Relaxed surfaces of Li11C24Ga4 (P-3m1)

Miller indices refer to the conventional cell with roughly a = 4.3 Å, c = 25.8 Å. A slab's termination, or an adsorbate's site, needn't be the most stable one. Unless it was free, the lattice is the bulk crystal's, which may come from another functional.

A (0001) slab (24 C, 4 Ga and 11 Li atoms), relaxed in r2SCAN with the first 21 atoms held:
39
Lattice="4.3031 0 0 -2.1516 3.7266 0 0 0 37.728" pbc="T T F"
Li 2.152 1.242 11.641
Li 0 2.484 12.931
Li 0 0 13.786
Ga 2.152 1.242 14.654
Ga 0 2.484 15.638
Li 0 0 16.285
Li 2.152 1.242 17.542
C 1.435 0 19.634
C 2.868 0 19.634
C -0.717 1.243 19.634
C 0.717 1.243 19.634
C -1.434 2.484 19.634
C 1.434 2.484 19.634
Li 0 0 21.481
C 1.435 0 23.321
C 2.868 0 23.321
C -0.718 1.243 23.321
C 0.718 1.243 23.321
C -1.434 2.483 23.321
C 1.434 2.483 23.321
Li 0 0 25.166
Li 0 2.484 7.333
Li 0 0 8.382
Ga 2.152 1.242 8.932
Ga 0 2.484 10.039
Li 0 0 10.839
C 1.436 0 27.003
C 2.867 0 27.003
C -0.718 1.243 27.003
C 0.718 1.243 27.003
C -1.434 2.483 27.003
C 1.434 2.483 27.003
Li 0 0 28.853
C 1.434 0 30.716
C 2.869 0 30.716
C -0.717 1.242 30.716
C 0.717 1.242 30.716
C -1.435 2.485 30.716
C 1.435 2.485 30.716

A (01-11) slab (72 C, 12 Ga and 33 Li atoms), relaxed in r2SCAN with the first 39 atoms held:
117
Lattice="4.3031 0 0 -2.1516 26.0276 0 0 0 24.7696" pbc="T T F"
C -1.434 20.73 10.718
C 1.434 20.73 10.718
Li 2.152 11.796 10.755
C 1.434 2.182 10.89
C 2.869 2.182 10.89
Li 2.152 9.323 11.113
Ga 0 16.775 11.29
C -0.718 24.557 11.419
C 0.718 24.557 11.419
C 0.717 6.009 11.592
C 3.586 6.009 11.592
Li 0 14.097 11.678
Li 2.152 4.181 11.857
C -0.717 20.908 11.947
C 0.717 20.908 11.947
C 0.716 2.36 12.121
C 3.587 2.36 12.121
Ga 0 11.115 12.109
Li 2.152 18.838 12.247
Li 2.152 0.534 12.385
Li 0 8.256 12.523
C -1.435 24.735 12.649
C 1.435 24.735 12.649
Ga 2.152 15.98 12.66
C 1.434 6.187 12.823
C 2.869 6.187 12.823
Li 0 22.914 12.912
Li 2.152 12.998 13.092
C -1.435 21.086 13.177
C 1.435 21.086 13.177
C 1.434 2.538 13.351
C 2.869 2.538 13.351
Ga 2.152 10.319 13.479
Li 0 17.771 13.656
C -0.718 24.913 13.879
C 0.718 24.913 13.879
Li 0 15.299 14.014
C 0.718 6.364 14.051
C 3.586 6.364 14.051
Li 0 5.708 6.49
Li 0 17.332 6.572
Li 2.152 25.357 6.626
Li 2.152 12.281 6.71
Li 0 9.725 7.093
Li 2.152 21.676 7.175
C 0.658 1.257 7.355
C 3.645 1.257 7.355
C -0.684 18.977 7.522
C 0.684 18.977 7.522
Li 0 3.591 7.728
Ga 2.152 14.676 7.794
C 1.44 5.303 7.9
C 2.863 5.303 7.9
C -1.487 23.604 7.883
C 1.487 23.604 7.883
Li 2.152 17.587 8.139
Ga 2.152 10.201 8.423
C -1.425 19.799 8.435
C 1.425 19.799 8.435
C 1.443 1.654 8.48
C 2.86 1.654 8.48
Li 2.152 7.387 8.501
Li 0 12.854 8.769
Ga 0 15.611 8.938
C -0.709 23.983 9.026
C 0.709 23.983 9.026
C 0.735 5.575 9.13
C 3.568 5.575 9.13
C -0.717 20.344 9.551
C 0.717 20.344 9.551
C 0.714 1.949 9.67
C 3.589 1.949 9.67
Ga 0 10.215 9.72
C -1.435 24.301 10.205
C 1.435 24.301 10.205
Li 2.152 15.335 10.297
C 1.434 5.816 10.357
C 2.87 5.816 10.357
C -0.718 21.279 14.413
C 0.718 21.279 14.413
Li 0 11.76 14.472
C 0.717 2.794 14.565
C 3.586 2.794 14.565
Ga 2.152 16.879 15.049
C -1.438 25.146 15.099
C 1.438 25.146 15.099
C 1.435 6.751 15.218
C 2.868 6.751 15.218
C -1.417 21.52 15.639
C 1.417 21.52 15.639
C 1.442 3.111 15.743
C 2.861 3.111 15.743
Ga 2.152 11.484 15.832
Li 2.152 14.24 16.001
C 0.726 7.296 16.335
C 3.577 7.296 16.335
Ga 0 16.893 16.347
Li 0 19.708 16.269
C -0.709 25.44 16.29
C 0.709 25.44 16.29
Li 0 9.507 16.631
C 0.664 3.491 16.886
C 3.639 3.491 16.886
C -0.712 21.792 16.87
C 0.712 21.792 16.87
Ga 0 12.419 16.975
Li 2.152 23.504 17.041
C 1.468 8.118 17.248
C 2.835 8.118 17.248
C -1.494 25.838 17.414
C 1.494 25.838 17.414
Li 0 5.419 17.595
Li 2.152 17.37 17.676
Li 0 1.738 18.144
Li 0 14.814 18.059
Li 2.152 9.763 18.197
Li 2.152 21.387 18.28

A (11-20) slab (120 C, 20 Ga and 55 Li atoms), relaxed in r2SCAN with the first 93 atoms held:
195
Lattice="7.4532 0 0 0 25.7594 0 0 0 26.9693" pbc="T T F"
Li 0 0 11.333
Li 0 3.685 11.333
Li 2.484 7.624 11.333
Li 0 8.881 11.333
Ga 4.969 9.528 11.333
Ga 2.484 10.512 11.333
Li 0 11.38 11.333
Li 4.969 12.234 11.333
Li 2.484 13.525 11.333
Li 0 14.38 11.333
Ga 4.969 15.248 11.333
Ga 2.484 16.231 11.333
Li 0 16.878 11.333
Li 4.969 18.136 11.333
Li 0 22.074 11.333
C 3.727 1.845 12.049
C 3.727 5.532 12.05
C 3.726 20.227 12.05
C 3.727 23.914 12.049
C 1.243 1.845 12.051
C 6.21 1.845 12.051
C 1.242 5.532 12.051
C 6.211 5.532 12.05
C 1.243 20.227 12.05
C 6.211 20.227 12.051
C 1.243 23.914 12.051
C 6.21 23.914 12.051
C 0 1.845 12.769
C 2.483 1.845 12.767
C 4.97 1.845 12.767
C 0 5.532 12.768
C 2.484 5.532 12.768
C 4.969 5.532 12.767
C 0 20.227 12.768
C 2.484 20.227 12.767
C 4.969 20.227 12.768
C 0 23.914 12.769
C 2.483 23.914 12.767
C 4.97 23.914 12.767
Li 3.727 0 13.485
Li 3.727 3.685 13.485
Li 6.211 7.624 13.485
Li 3.727 8.881 13.485
Ga 1.242 9.528 13.485
Ga 6.211 10.512 13.485
Li 3.727 11.38 13.485
Li 1.242 12.234 13.485
Li 6.211 13.525 13.485
Li 3.727 14.38 13.485
Ga 1.242 15.248 13.485
Ga 6.211 16.231 13.485
Li 3.727 16.878 13.485
Li 1.242 18.136 13.485
Li 3.727 22.074 13.485
C 0 1.845 14.201
C 2.483 1.845 14.202
C 4.97 1.845 14.202
C 0 5.532 14.202
C 2.484 5.532 14.202
C 4.969 5.532 14.202
C 0 20.227 14.202
C 2.484 20.227 14.202
C 4.969 20.227 14.202
C 0 23.914 14.201
C 2.483 23.914 14.202
C 4.97 23.914 14.202
C 1.243 1.845 14.919
C 3.727 1.845 14.92
C 6.21 1.845 14.918
C 1.242 5.532 14.919
C 3.727 5.532 14.919
C 6.211 5.532 14.919
C 1.243 20.227 14.919
C 3.726 20.227 14.919
C 6.211 20.227 14.919
C 1.243 23.914 14.918
C 3.727 23.914 14.92
C 6.21 23.914 14.919
Li 0 0 15.636
Li 0 3.685 15.636
Li 2.484 7.624 15.636
Li 0 8.881 15.636
Ga 4.969 9.528 15.636
Ga 2.484 10.512 15.636
Li 0 11.38 15.636
Li 4.969 12.234 15.636
Li 2.484 13.525 15.636
Li 0 14.38 15.636
Ga 4.969 15.248 15.636
Ga 2.484 16.231 15.636
Li 0 16.878 15.636
Li 4.969 18.136 15.636
Li 0 22.074 15.636
Li 5.071 -0.001 6.568
Li 7.345 -0.001 6.569
C 6.207 1.229 7.807
C 6.207 24.529 7.807
C 1.236 0.705 8.183
C 3.733 0.708 8.18
C 1.236 25.053 8.183
C 3.733 25.051 8.18
Li 3.739 5.808 8.264
Li 3.717 19.945 8.264
C 5.001 1.396 8.542
C 7.417 1.399 8.532
C 5.001 24.361 8.542
C 7.417 24.359 8.531
C 2.487 1.299 8.602
C 2.487 24.459 8.603
C 2.492 1.805 9.911
C 4.965 1.771 9.913
C 7.445 1.769 9.902
C 2.498 5.702 9.865
C 4.962 5.65 9.863
C 7.449 5.719 9.879
C 0.004 20.036 9.879
C 2.491 20.106 9.863
C 4.956 20.056 9.866
C 2.492 23.955 9.911
C 4.964 23.987 9.913
C 7.445 23.989 9.902
C 1.243 1.852 10.627
C 3.73 1.852 10.63
C 6.202 1.868 10.615
C 1.246 5.649 10.578
C 3.728 5.606 10.604
C 6.207 5.609 10.575
C 1.246 20.149 10.575
C 6.208 20.109 10.577
C 3.725 20.153 10.604
C 1.243 23.908 10.627
C 3.73 23.906 10.63
C 6.202 23.89 10.615
C 3.737 5.742 16.339
C 1.242 5.767 16.332
C 6.21 5.79 16.331
C 1.245 20.12 16.343
C 3.724 20.131 16.348
C 6.212 20.111 16.343
C 1.249 1.826 16.401
C 3.727 1.793 16.365
C 6.206 1.818 16.399
C 1.247 23.882 16.4
C 3.726 23.9 16.366
C 6.207 23.882 16.4
C 2.493 5.926 17.013
C 4.976 5.977 17.011
C 7.451 6.007 17.001
C 0.005 20.034 17.033
C 2.486 20.05 17.048
C 4.965 20.031 17.05
C 0.001 1.846 17.098
C 2.502 1.773 17.108
C 4.954 1.757 17.104
C 0 23.819 17.106
C 2.5 23.883 17.107
C 4.953 23.884 17.106
Ga 1.149 15.5 17.75
Ga 6.155 10.344 17.763
Li 3.63 14.882 17.828
Ga 1.159 11.001 17.913
Li 6.799 13.16 17.892
Ga 6.08 15.802 17.865
Li 3.726 25.68 17.867
Li 3.059 17.683 18.078
C 2.493 6.574 18.311
C 4.986 6.59 18.321
C 7.451 6.604 18.319
Li 3.811 11.437 18.283
Li 3.743 2.556 18.516
C -0.001 19.796 18.457
C 2.488 19.824 18.481
C 4.967 19.817 18.482
Li 3.728 22.923 18.452
Li 2.518 8.69 18.575
C 1.255 6.978 18.912
C 3.733 6.964 18.922
C 6.22 6.97 18.934
C 1.236 19.637 19.169
C 3.727 19.675 19.195
C 6.22 19.684 19.17
Ga 1.947 13.2 19.261
Li 0.031 8.472 19.46
Li 7.408 17.854 19.484
Li 4.989 8.412 19.592
Ga 4.768 13.521 19.683
Li 6.805 11.615 19.997
Ga 2.281 15.872 20.028
Ga 4.814 16.092 20.108
Li 0.005 20.773 20.323
Li 7.259 14.796 20.36
Li 2.473 6.706 20.469
Li 5.035 18.739 20.475
Li 2.434 18.768 20.558
Li 3.203 14.136 21.643

A (10-13) slab (72 C, 12 Ga and 33 Li atoms), relaxed in r2SCAN with the first 45 atoms held:
117
Lattice="4.3031 0 0 2.1516 28.0808 0 0 0 24.2227" pbc="T T F"
Li 4.303 10.429 10.449
C 3.585 25.818 10.356
C 5.021 25.818 10.356
Li 2.152 13.999 10.644
C 0.717 1.613 10.685
C 3.586 1.613 10.685
C 1.434 17.566 10.838
C 2.869 17.566 10.838
Li 4.303 23.63 10.761
Li 4.303 5.18 10.879
Li 2.152 8.75 11.074
C 3.585 21.442 11.167
C 5.021 21.442 11.167
Li 2.152 3.531 11.518
Ga 4.303 12.911 11.526
C 2.868 25.323 11.496
C 5.739 25.323 11.496
C 1.434 1.118 11.824
C 2.869 1.118 11.824
Li 4.303 7.472 11.873
C 3.586 17.071 11.978
C 5.02 17.071 11.978
Li 4.303 27.011 12.229
Ga 2.152 11.514 12.274
C 2.869 20.948 12.305
C 5.737 20.948 12.305
C 3.585 24.828 12.636
C 5.021 24.828 12.636
Ga 2.152 6.181 12.667
Li 2.152 18.765 12.713
C 0.717 0.624 12.964
C 3.586 0.624 12.964
Li 4.303 10.224 13.068
C 1.434 16.577 13.117
C 2.869 16.577 13.117
Ga 4.303 4.784 13.415
Li 2.152 14.164 13.424
C 3.587 20.453 13.445
C 5.019 20.453 13.445
C 2.869 24.334 13.774
C 5.737 24.334 13.774
Li 2.152 8.945 13.867
C 1.434 0.129 14.104
C 2.869 0.129 14.104
Li 4.303 12.515 14.062
Li 2.152 5.229 6.588
Li 2.152 12.612 6.784
Li 4.303 21.241 6.799
Li 2.152 27.516 6.995
Li 2.152 24.882 7.176
Li 4.303 16.779 7.288
C 3.647 19.125 7.514
C 4.96 19.125 7.514
C 1.457 3.829 7.743
C 2.846 3.829 7.743
Li 4.303 10.405 7.702
C 2.816 22.7 7.704
C 5.791 22.7 7.704
C 3.605 26.413 7.949
C 5.001 26.413 7.949
Li 4.303 5.251 8.023
Li 2.152 8.557 8.099
Ga 2.152 14.823 8.148
C 0.727 2.943 8.592
C 3.576 2.943 8.592
Ga 4.303 13.439 8.619
C 1.447 18.62 8.595
C 2.856 18.62 8.595
C 3.589 22.371 8.875
C 5.017 22.371 8.875
C 2.884 26.18 9.165
C 5.722 26.18 9.165
Ga 4.303 7.774 9.267
Li 2.152 11.865 9.355
C 1.43 2.231 9.611
C 2.873 2.231 9.611
C 3.588 18.097 9.712
C 5.018 18.097 9.712
Ga 2.152 6.453 9.928
C 2.868 21.919 10.027
C 5.738 21.919 10.027
Li 4.303 15.719 10.051
Li 2.152 2.522 14.247
C 3.593 15.934 14.189
C 5.013 15.934 14.189
C 2.874 19.878 14.56
C 5.733 19.878 14.56
Li 2.152 22.14 14.796
Li 4.303 7.338 14.951
C 3.587 24.036 14.973
C 5.019 24.036 14.973
C 1.43 15.071 15.111
C 2.873 15.071 15.111
Li 2.152 5.168 15.182
C 2.875 27.734 15.253
C 5.731 27.734 15.253
C 3.593 13.891 15.572
C 5.013 13.891 15.572
C 3.587 19.165 15.576
C 5.019 19.165 15.576
Ga 4.303 10.12 15.685
Ga 2.152 12.241 15.652
Ga 4.303 3.718 15.791
C 2.862 23.954 16.216
C 5.744 23.954 16.216
C 1.485 18.312 16.419
C 2.818 18.312 16.419
C 3.621 27.382 16.424
C 4.985 27.382 16.424
Li 4.303 16.745 16.626
Ga 2.152 2.996 16.954
Li 4.303 12.492 17.074
Li 4.303 0.779 17.249
Li 2.152 9.811 17.182
C 3.656 24.105 17.388
C 4.95 24.105 17.388
Li 2.152 25.98 17.559

A (01-13) slab (72 C, 12 Ga and 33 Li atoms), relaxed in r2SCAN with the first 43 atoms held:
117
Lattice="4.3031 0 0 -2.1516 28.0808 0 0 0 24.0796" pbc="T T F"
C 0.717 5.57 10.213
C 3.586 5.57 10.213
Li 2.152 11.923 10.163
Li 0 14.385 10.449
C 1.435 1.693 10.541
C 2.868 1.693 10.541
Ga 2.152 16.46 10.902
C -1.434 25.893 10.869
C 1.434 25.893 10.869
Li 2.152 9.631 11.158
C -0.718 22.017 11.199
C 0.718 22.017 11.199
Li 0 0 11.275
C 1.434 6.064 11.352
C 2.869 6.064 11.352
Li 0 18.45 11.393
Ga 0 11.621 11.648
C 0.718 2.188 11.681
C 3.585 2.188 11.681
C -0.716 26.388 12.01
C 0.716 26.388 12.01
Li 2.152 13.696 12.102
C -1.434 22.511 12.338
C 1.434 22.511 12.338
Li 0 16.158 12.387
C 0.717 6.558 12.491
C 3.586 6.558 12.491
Li 2.152 24.7 12.742
C 1.434 2.681 12.819
C 2.869 2.681 12.819
Li 0 8.971 12.798
Ga 2.152 18.351 12.79
Li 2.152 4.864 13.226
Ga 2.152 11.213 13.179
Li 0 20.593 13.171
C -1.434 26.883 13.15
C 1.434 26.883 13.15
C -0.717 23.006 13.478
C 0.717 23.006 13.478
C 1.434 7.053 13.631
C 2.869 7.053 13.631
Li 0 13.406 13.582
Li 2.152 15.869 13.867
Li 2.152 20.552 5.931
Li 0 26.603 6.558
Li 2.152 13.04 6.961
Li 0 22.315 6.996
Li 0 9.165 7.057
C 0.673 0.027 7.246
C 3.63 0.027 7.246
Li 0 2.427 7.277
C -0.655 24.478 7.494
C 0.655 24.478 7.494
C -1.456 20.923 7.684
C 1.456 20.923 7.684
Ga 0 14.482 7.885
C 0.652 4.352 8.118
C 3.651 4.352 8.118
C 1.435 0.647 8.293
C 2.868 0.647 8.293
Ga 2.152 10.009 8.326
Li 2.152 15.839 8.287
Li 0 11.87 8.363
C -1.444 24.925 8.603
C 1.444 24.925 8.603
Li 2.152 18.91 8.81
C -0.727 21.131 8.9
C 0.727 21.131 8.9
C 1.441 4.994 9.121
C 2.862 4.994 9.121
Li 2.152 7.373 9.172
Ga 0 16.748 9.337
C 0.72 1.188 9.407
C 3.583 1.188 9.407
Ga 0 9.659 9.729
C -0.716 25.399 9.729
C 0.716 25.399 9.729
C -1.434 21.551 10.06
C 1.434 21.551 10.06
C 0.714 3.175 13.95
C 3.589 3.175 13.95
Ga 0 18.212 14.202
C -0.715 27.421 14.271
C 0.715 27.421 14.271
C -1.432 23.514 14.617
C 1.432 23.514 14.617
C 0.723 7.635 14.736
C 3.58 7.635 14.736
Ga 2.152 13.161 15.022
C 1.436 3.696 15.071
C 2.867 3.696 15.071
Li 2.152 19.173 15.221
C -1.445 27.97 15.364
C 1.445 27.97 15.364
Li 0 11.173 15.475
C 1.427 8.378 15.728
C 2.876 8.378 15.728
C -0.721 24.074 15.723
C 0.721 24.074 15.723
Ga 0 14.249 15.92
C 0.668 4.198 16.182
C 3.635 4.198 16.182
C 1.497 0.443 16.424
C 2.806 0.443 16.424
Ga 0 19.757 16.42
C -0.693 9.361 16.485
C 0.693 9.361 16.485
Li 2.152 22.227 16.522
Li 0 16.941 16.555
Li 0 6.203 16.69
C -1.476 24.76 16.728
C 1.476 24.76 16.728
Li 2.152 2.615 17.047
Li 2.152 10.663 17.173
Li 2.152 14.674 17.3
Li 0 26.299 17.349
Li 2.152 19.282 17.971
